Relaxed structures: Pnma MgB4(100) on F-43m AlSb(111)B

2 cells of MgB4(100) on 4 of AlSb(111)B, with [01-1] along [10-1]; the film is strained by +2.1% and −0.4% in the plane and −1.5% along its normal. The learned potential PET-MAD placed the film on the substrate, for up to three pairs of terminations. DFT then relaxed up to 6 Å on each side of the interface, with the rest of the substrate held and the rest of the film rigid, and the same atoms of each slab alone.

The interface (28 Al, 128 B, 32 Mg and 28 Sb atoms), relaxed in r2SCAN+rVV10:
216
Lattice="8.7189 0 0 4.3594 7.5508 0 0 0 57.6" pbc="T T F"
Sb 4.366 0.295 6.756
Al 8.725 2.696 6.798
Sb 2.45 3.615 6.754
Sb 6.287 3.62 6.756
Al 6.704 6.192 6.795
Al 10.739 6.187 6.802
Sb 4.363 7.543 6.889
Al 4.37 0.004 9.442
Al 2.187 3.78 9.44
Al 6.548 3.781 9.441
Al 0.009 0.005 9.597
Sb 2.207 1.273 10.406
Sb 6.532 1.274 10.405
Sb 4.367 5.019 10.405
Sb 8.728 5.04 10.382
Al 2.18 1.258 13.059
Al 6.539 1.258 13.059
Al 4.359 5.034 13.059
Al 8.719 5.034 13.059
Sb 4.359 2.517 13.949
Sb 8.719 2.517 13.949
Sb 6.539 6.292 13.949
Sb 10.899 6.292 13.949
Al 4.359 2.517 16.619
Al 8.719 2.517 16.619
Al 6.539 6.292 16.619
Al 10.899 6.292 16.619
Sb 0 0 17.509
Sb 4.359 0 17.509
Sb 2.18 3.775 17.509
Sb 6.539 3.775 17.509
Al 0 0 20.178
Al 4.359 0 20.178
Al 2.18 3.775 20.178
Al 6.539 3.775 20.178
Sb 2.18 1.258 21.068
Sb 6.539 1.258 21.068
Sb 4.359 5.034 21.068
Sb 8.719 5.034 21.068
Al 2.18 1.258 23.738
Al 6.539 1.258 23.738
Al 4.359 5.034 23.738
Al 8.719 5.034 23.738
Sb 4.36 2.516 24.642
Sb 8.715 2.515 24.619
Sb 6.534 6.29 24.587
Sb 10.898 6.293 24.642
Al 6.626 6.34 27.23
Al 4.35 2.494 27.317
Al 8.844 2.595 27.27
Al 10.868 6.303 27.317
Sb 0.034 0.034 28.159
Sb 6.581 3.792 28.165
Sb 2.209 3.796 28.367
Sb 8.696 7.543 28.356
Al 4.886 5.373 29.98
B 6.44 3.87 30.624
B 4.362 7.468 30.63
Mg 3.31 1.842 30.692
Mg 9.76 5.776 30.698
Mg 7.932 2.097 31.089
B 5.63 2.394 31.132
B 11.4 7.508 31.131
B 4.776 3.69 31.251
B 12.095 6.12 31.254
B 1.337 0.781 31.435
B 7.854 4.592 31.435
B 5.711 0.815 31.593
B 3.433 4.534 31.627
B 9.956 2.293 32.222
B 9.114 3.75 32.223
B 7.787 6.085 32.22
B 6.956 7.528 32.22
B 10.892 3.805 32.542
B 4.402 0.058 32.553
Mg 5.462 5.712 32.723
B 1.43 0.845 33.283
B 7.956 4.643 33.283
Mg 4.875 2.603 33.377
Mg 11.197 6.755 33.377
B 3.213 0.916 33.62
B 2.39 2.373 33.603
B 9.76 4.708 33.603
B 8.911 6.15 33.621
B 0.139 0.11 34.174
B 6.67 3.898 34.173
B 4.507 0.118 34.395
B 2.336 3.899 34.369
B 7.585 0.935 34.941
B 6.746 2.385 34.942
Mg 9.069 2.748 35.05
B 5.404 4.71 34.958
B 4.566 6.159 34.959
B 5.801 0.869 35.309
B 3.609 4.638 35.31
Mg 6.931 6.546 35.3
Mg 3.26 1.904 35.935
Mg 9.799 5.679 35.935
B 0.049 0.066 35.958
B 6.588 3.842 35.958
B 6.983 0 36.365
B 5.626 2.328 36.362
B 4.803 3.776 36.365
B 12.165 6.103 36.362
B 1.349 0.814 36.842
B 7.888 4.589 36.842
B 5.707 0.817 37.142
B 3.528 4.592 37.142
B 9.988 2.324 37.62
B 9.162 3.77 37.619
B 7.808 6.099 37.62
B 6.982 7.545 37.619
B 4.409 0.066 38.026
B 2.229 3.841 38.026
Mg 7.62 1.902 38.052
Mg 5.44 5.677 38.052
B 1.417 0.852 38.646
Mg 4.74 2.79 38.628
B 7.956 4.627 38.646
Mg 11.279 6.566 38.628
B 3.204 0.923 39.049
B 9.743 4.699 39.049
B 2.373 2.368 39.053
B 8.912 6.143 39.053
B 0.119 0.108 39.539
B 6.658 3.884 39.539
B 4.479 0.106 39.829
B 2.299 3.881 39.829
B 7.562 0.927 40.315
B 6.732 2.37 40.313
B 5.383 4.702 40.315
B 4.552 6.146 40.313
B 5.777 0.854 40.72
Mg 9.1 2.794 40.736
B 3.597 4.629 40.72
Mg 6.92 6.57 40.736
B 0.049 0.066 41.342
Mg 3.26 1.904 41.319
B 6.588 3.842 41.342
Mg 9.799 5.679 41.319
B 6.983 0 41.749
B 5.626 2.328 41.746
B 4.803 3.776 41.749
B 12.165 6.103 41.746
B 1.349 0.814 42.226
B 7.888 4.589 42.226
B 5.707 0.817 42.526
B 3.528 4.592 42.526
B 9.988 2.324 43.004
B 9.162 3.77 43.003
B 7.808 6.099 43.004
B 6.982 7.545 43.003
B 4.409 0.066 43.41
Mg 7.62 1.902 43.436
B 2.229 3.841 43.41
Mg 5.44 5.677 43.436
B 1.417 0.852 44.03
Mg 4.74 2.79 44.012
B 7.956 4.627 44.03
Mg 11.279 6.566 44.012
B 3.204 0.923 44.433
B 2.373 2.368 44.437
B 9.743 4.699 44.433
B 8.912 6.143 44.437
B 0.119 0.108 44.923
B 6.658 3.884 44.923
B 4.479 0.106 45.213
B 2.299 3.881 45.213
B 7.562 0.927 45.699
B 6.732 2.37 45.697
B 5.383 4.702 45.699
B 4.552 6.146 45.697
B 5.777 0.854 46.104
Mg 9.1 2.794 46.12
B 3.597 4.629 46.104
Mg 6.92 6.57 46.12
B 0.049 0.066 46.726
Mg 3.26 1.904 46.703
B 6.588 3.842 46.726
Mg 9.799 5.679 46.703
B 5.618 2.324 47.141
B 4.788 3.761 47.141
B 12.157 6.099 47.141
B 11.327 7.536 47.141
B 1.314 0.798 47.664
B 7.853 4.573 47.664
B 5.675 0.799 47.857
B 3.496 4.574 47.857
B 9.982 2.318 48.414
B 9.145 3.768 48.416
B 7.803 6.093 48.414
B 6.965 7.543 48.416
B 4.397 0.057 48.694
Mg 7.568 1.883 48.669
B 2.218 3.832 48.694
Mg 5.388 5.659 48.669
B 1.495 0.901 49.512
B 8.035 4.676 49.512
B 3.275 0.969 49.776
B 2.445 2.406 49.776
Mg 4.763 2.786 49.801
B 9.814 4.745 49.776
B 8.984 6.181 49.776
Mg 11.302 6.561 49.801
B 0.295 0.206 50.538
B 4.572 0.159 50.521
B 2.392 3.934 50.521
B 6.834 3.981 50.538
B 7.616 0.978 50.944
B 6.807 2.384 50.945
B 5.436 4.753 50.944
B 4.627 6.159 50.945
B 5.987 0.977 50.976
Mg 9.1 2.767 50.961
B 3.807 4.753 50.976
Mg 6.92 6.542 50.961

The strained slab of Pnma MgB4(100) alone (128 B and 32 Mg atoms), relaxed in r2SCAN+rVV10:
160
Lattice="8.7189 0 0 4.3594 7.5508 0 0 0 33.6" pbc="T T F"
B 4.674 3.676 6.75
B 6.31 3.676 6.709
B 11.213 7.451 6.75
B 12.849 7.451 6.709
Mg 3.194 1.876 6.791
B 5.492 2.259 6.751
Mg 9.733 5.652 6.791
B 12.031 6.034 6.751
B 5.474 0.676 7.228
Mg 7.752 1.991 7.169
B 3.294 4.451 7.228
Mg 5.572 5.767 7.168
B 1.2 0.725 7.278
B 7.739 4.5 7.278
B 9.866 2.254 8.058
B 9.036 3.69 8.058
B 7.686 6.029 8.058
B 6.856 7.466 8.058
B 4.302 0 8.304
B 10.842 3.775 8.304
B 1.359 0.818 9.095
Mg 4.795 2.81 9.118
B 7.898 4.593 9.095
Mg 11.335 6.585 9.118
B 3.175 0.897 9.381
B 2.337 2.35 9.381
B 9.715 4.672 9.381
B 8.876 6.125 9.381
B 0.089 0.089 9.978
B 6.628 3.864 9.978
B 4.475 0.098 10.14
B 2.295 3.874 10.14
B 7.524 0.9 10.716
B 6.686 2.348 10.716
B 5.344 4.676 10.716
B 4.507 6.123 10.716
Mg 8.999 2.707 10.895
Mg 6.82 6.483 10.895
B 5.744 0.836 11.083
B 3.565 4.612 11.083
B 8.707 0.031 11.732
Mg 3.2 1.868 11.709
B 6.528 3.806 11.732
Mg 9.739 5.644 11.709
B 5.566 2.292 12.136
B 4.743 3.74 12.139
B 12.105 6.068 12.136
B 11.283 7.516 12.139
B 1.289 0.778 12.616
B 7.828 4.554 12.616
B 5.647 0.781 12.916
B 3.468 4.557 12.916
B 9.928 2.289 13.394
B 9.102 3.735 13.393
B 7.748 6.064 13.394
B 6.922 7.51 13.393
B 4.349 0.03 13.8
Mg 7.56 1.866 13.826
B 10.888 3.805 13.8
Mg 5.38 5.642 13.826
B 1.357 0.816 14.42
Mg 4.68 2.755 14.402
B 7.896 4.592 14.42
Mg 11.219 6.53 14.402
B 3.143 0.888 14.823
B 2.313 2.333 14.827
B 9.683 4.663 14.823
B 8.852 6.108 14.827
B 0.059 0.073 15.313
B 6.598 3.848 15.313
B 4.418 0.07 15.603
B 2.239 3.846 15.603
B 7.502 0.891 16.089
B 6.672 2.335 16.087
B 5.323 4.667 16.089
B 4.492 6.11 16.087
B 5.717 0.819 16.494
Mg 9.04 2.759 16.51
B 3.537 4.594 16.494
Mg 6.86 6.534 16.51
B 8.707 0.031 17.116
Mg 3.2 1.868 17.093
B 6.528 3.806 17.116
Mg 9.739 5.644 17.093
B 5.566 2.292 17.52
B 4.743 3.74 17.523
B 12.105 6.068 17.52
B 11.283 7.516 17.523
B 1.289 0.778 18
B 7.828 4.554 18
B 5.647 0.781 18.3
B 3.468 4.557 18.3
B 9.928 2.289 18.778
B 9.102 3.735 18.777
B 7.748 6.064 18.778
B 6.922 7.51 18.777
B 4.349 0.03 19.184
Mg 7.56 1.866 19.21
B 10.888 3.805 19.184
Mg 5.38 5.642 19.21
B 1.357 0.816 19.804
Mg 4.68 2.755 19.786
B 7.896 4.592 19.804
Mg 11.219 6.53 19.786
B 3.143 0.888 20.207
B 2.313 2.333 20.211
B 9.683 4.663 20.207
B 8.852 6.108 20.211
B 0.059 0.073 20.697
B 6.598 3.848 20.697
B 4.418 0.07 20.987
B 2.239 3.846 20.987
B 7.502 0.891 21.473
B 6.672 2.335 21.471
B 5.323 4.667 21.473
B 4.492 6.11 21.471
B 5.717 0.819 21.878
Mg 9.04 2.759 21.894
B 3.537 4.594 21.878
Mg 6.86 6.534 21.894
B 8.707 0.031 22.5
Mg 3.2 1.868 22.477
B 6.528 3.806 22.5
Mg 9.739 5.644 22.477
B 5.558 2.289 22.915
B 4.728 3.725 22.915
B 12.097 6.064 22.915
B 11.267 7.501 22.915
B 1.254 0.762 23.438
B 7.793 4.538 23.438
B 5.615 0.763 23.631
B 3.436 4.539 23.631
B 9.922 2.282 24.188
B 9.085 3.732 24.19
B 7.743 6.058 24.188
B 6.906 7.508 24.19
Mg 7.508 1.848 24.443
Mg 5.328 5.623 24.443
B 4.337 0.021 24.467
B 10.876 3.796 24.467
B 1.435 0.866 25.286
B 7.975 4.641 25.286
B 3.215 0.934 25.55
B 9.754 4.71 25.55
B 2.385 2.371 25.55
Mg 4.703 2.75 25.575
B 8.924 6.146 25.55
Mg 11.242 6.526 25.575
B 4.512 0.124 26.295
B 0.235 0.171 26.312
B 2.332 3.899 26.295
B 6.775 3.946 26.312
B 7.556 0.943 26.718
B 6.747 2.348 26.719
Mg 9.04 2.731 26.735
B 5.376 4.718 26.718
B 4.567 6.124 26.719
Mg 6.86 6.507 26.735
B 5.927 0.942 26.75
B 3.747 4.717 26.75

The interface (28 Al, 128 B, 32 Mg and 28 Sb atoms), relaxed in r2SCAN+rVV10:
216
Lattice="8.7189 0 0 4.3594 7.5508 0 0 0 60.48" pbc="T T F"
Sb 10.894 6.284 7.495
Al 10.907 4.047 9.197
Al 8.963 7.416 9.193
Al 12.833 7.406 9.182
Sb 2.177 1.253 9.717
Al 6.552 3.776 10.122
Sb 6.549 1.225 10.417
Sb 4.342 5.051 10.418
Sb 8.759 5.056 10.417
Al 2.178 1.259 12.682
Al 6.54 1.268 13.054
Al 4.369 5.029 13.054
Al 8.71 5.028 13.054
Sb 4.359 2.517 13.834
Sb 8.719 2.517 13.834
Sb 6.539 6.292 13.834
Sb 10.899 6.292 13.834
Al 4.359 2.517 16.503
Al 8.719 2.517 16.503
Al 6.539 6.292 16.503
Al 10.899 6.292 16.503
Sb 0 0 17.393
Sb 4.359 0 17.393
Sb 2.18 3.775 17.393
Sb 6.539 3.775 17.393
Al 0 0 20.063
Al 4.359 0 20.063
Al 2.18 3.775 20.063
Al 6.539 3.775 20.063
Sb 2.18 1.258 20.952
Sb 6.539 1.258 20.952
Sb 4.359 5.034 20.952
Sb 8.719 5.034 20.952
Al 2.18 1.258 23.622
Al 6.539 1.258 23.622
Al 4.359 5.034 23.622
Al 8.719 5.034 23.622
Sb 4.359 2.517 24.512
Sb 8.719 2.517 24.512
Sb 6.539 6.292 24.512
Sb 10.899 6.292 24.512
Al 4.324 2.498 27.163
Al 8.693 2.464 27.172
Al 6.478 6.299 27.172
Al 11.014 6.361 27.221
Sb 10.862 3.802 27.961
Sb 8.722 7.508 27.961
Sb 6.504 3.757 28.072
Sb 0.088 0.053 28.325
Al 10.47 3.186 30.527
Al 7.988 7.486 30.526
Al 6.179 3.569 30.792
Al 1.222 0.713 30.949
Sb 6.135 0.887 31.146
Sb 3.834 4.873 31.146
Sb 8.513 4.923 31.157
Mg 3.708 2.144 32.689
B 0.472 0.275 32.897
B 6.995 4.041 32.857
B 6.119 2.577 33.028
B 5.288 4.014 33.028
B 7.54 0.275 33.093
Mg 10.403 6.008 33.102
B 4.006 6.396 33.094
B 8.381 4.841 33.542
B 6.146 1.018 33.648
B 1.839 1.064 33.583
B 3.952 4.817 33.648
Mg 8.239 2.213 34.092
Mg 6.034 6.031 34.092
B 3.127 0.268 34.329
B 1.794 2.579 34.328
B 9.664 4.005 34.366
B 8.299 6.372 34.366
B 4.897 0.31 34.598
B 2.715 4.089 34.598
Mg 5.319 3.076 35.316
B 2.004 1.161 35.398
B 8.523 4.925 35.385
Mg 11.899 6.876 35.417
B 3.786 1.218 35.679
B 2.946 2.673 35.68
B 10.32 4.985 35.676
B 9.476 6.448 35.677
B 0.699 0.412 36.201
B 7.211 4.172 36.179
B 5.084 0.412 36.427
B 2.897 4.199 36.427
B 8.133 1.227 36.941
B 7.291 2.662 36.937
B 5.944 4.999 36.936
B 5.12 6.443 36.942
B 6.359 1.157 37.33
Mg 9.641 3.021 37.25
B 4.175 4.94 37.33
Mg 7.437 6.838 37.25
Mg 3.812 2.192 37.946
Mg 10.351 5.968 37.946
B 0.6 0.355 37.969
B 7.14 4.13 37.969
B 7.535 0.289 38.376
B 6.178 2.616 38.372
B 5.355 4.064 38.376
B 3.998 6.392 38.372
B 1.901 1.102 38.853
B 8.44 4.878 38.853
B 6.259 1.105 39.153
B 4.08 4.881 39.153
B 3.175 0.283 39.63
B 1.821 2.613 39.63
B 9.714 4.059 39.63
B 8.36 6.388 39.63
B 4.96 0.354 40.037
B 2.781 4.129 40.037
Mg 8.172 2.191 40.063
Mg 5.992 5.966 40.063
Mg 5.292 3.079 40.638
Mg 11.831 6.854 40.638
B 1.969 1.14 40.657
B 8.508 4.916 40.657
B 3.755 1.212 41.06
B 2.925 2.657 41.064
B 10.295 4.987 41.06
B 9.464 6.432 41.064
B 0.671 0.397 41.549
B 7.21 4.172 41.549
B 5.03 0.394 41.84
B 2.851 4.17 41.84
B 8.114 1.215 42.326
B 7.284 2.659 42.323
B 5.935 4.991 42.326
B 5.104 6.434 42.323
B 6.329 1.143 42.731
Mg 9.651 3.083 42.747
B 4.149 4.918 42.731
Mg 7.472 6.858 42.747
Mg 3.812 2.192 43.33
Mg 10.351 5.968 43.33
B 0.6 0.355 43.353
B 7.14 4.13 43.353
B 7.535 0.289 43.76
B 6.178 2.616 43.756
B 5.355 4.064 43.76
B 3.998 6.392 43.756
B 1.901 1.102 44.237
B 8.44 4.878 44.237
B 6.259 1.105 44.537
B 4.08 4.881 44.537
B 3.175 0.283 45.014
B 1.821 2.613 45.014
B 9.714 4.059 45.014
B 8.36 6.388 45.014
B 4.96 0.354 45.421
Mg 8.172 2.191 45.447
B 2.781 4.129 45.421
Mg 5.992 5.966 45.447
B 1.969 1.14 46.041
Mg 5.292 3.079 46.022
B 8.508 4.916 46.041
Mg 11.831 6.854 46.022
B 3.755 1.212 46.444
B 2.925 2.657 46.448
B 10.295 4.987 46.444
B 9.464 6.432 46.448
B 0.671 0.397 46.933
B 7.21 4.172 46.933
B 5.03 0.394 47.224
B 2.851 4.17 47.224
B 8.114 1.215 47.71
B 7.284 2.659 47.707
B 5.935 4.991 47.71
B 5.104 6.434 47.707
B 6.329 1.143 48.115
Mg 9.651 3.083 48.131
B 4.149 4.918 48.115
Mg 7.472 6.858 48.131
B 0.6 0.355 48.737
Mg 3.812 2.192 48.714
B 7.14 4.13 48.737
Mg 10.351 5.968 48.714
B 7.52 0.274 49.152
B 6.17 2.613 49.152
B 5.34 4.049 49.152
B 3.99 6.388 49.152
B 1.865 1.087 49.675
B 8.405 4.862 49.675
B 6.227 1.087 49.868
B 4.048 4.863 49.868
B 3.158 0.281 50.427
B 1.815 2.606 50.424
B 9.697 4.056 50.427
B 8.355 6.382 50.424
B 4.949 0.345 50.704
Mg 8.12 2.172 50.68
B 2.769 4.12 50.704
Mg 5.94 5.947 50.68
B 2.047 1.19 51.523
B 8.586 4.965 51.523
B 3.827 1.258 51.786
B 2.997 2.695 51.787
Mg 5.315 3.074 51.812
B 10.366 5.033 51.786
B 9.536 6.47 51.787
Mg 11.854 6.85 51.812
B 5.124 0.448 52.532
B 0.847 0.495 52.549
B 2.944 4.223 52.532
B 7.386 4.27 52.549
B 6.539 1.266 52.987
B 8.168 1.267 52.955
B 7.358 2.672 52.956
Mg 9.652 3.055 52.972
B 4.359 5.041 52.987
B 5.988 5.042 52.955
B 5.179 6.448 52.956
Mg 7.472 6.831 52.972
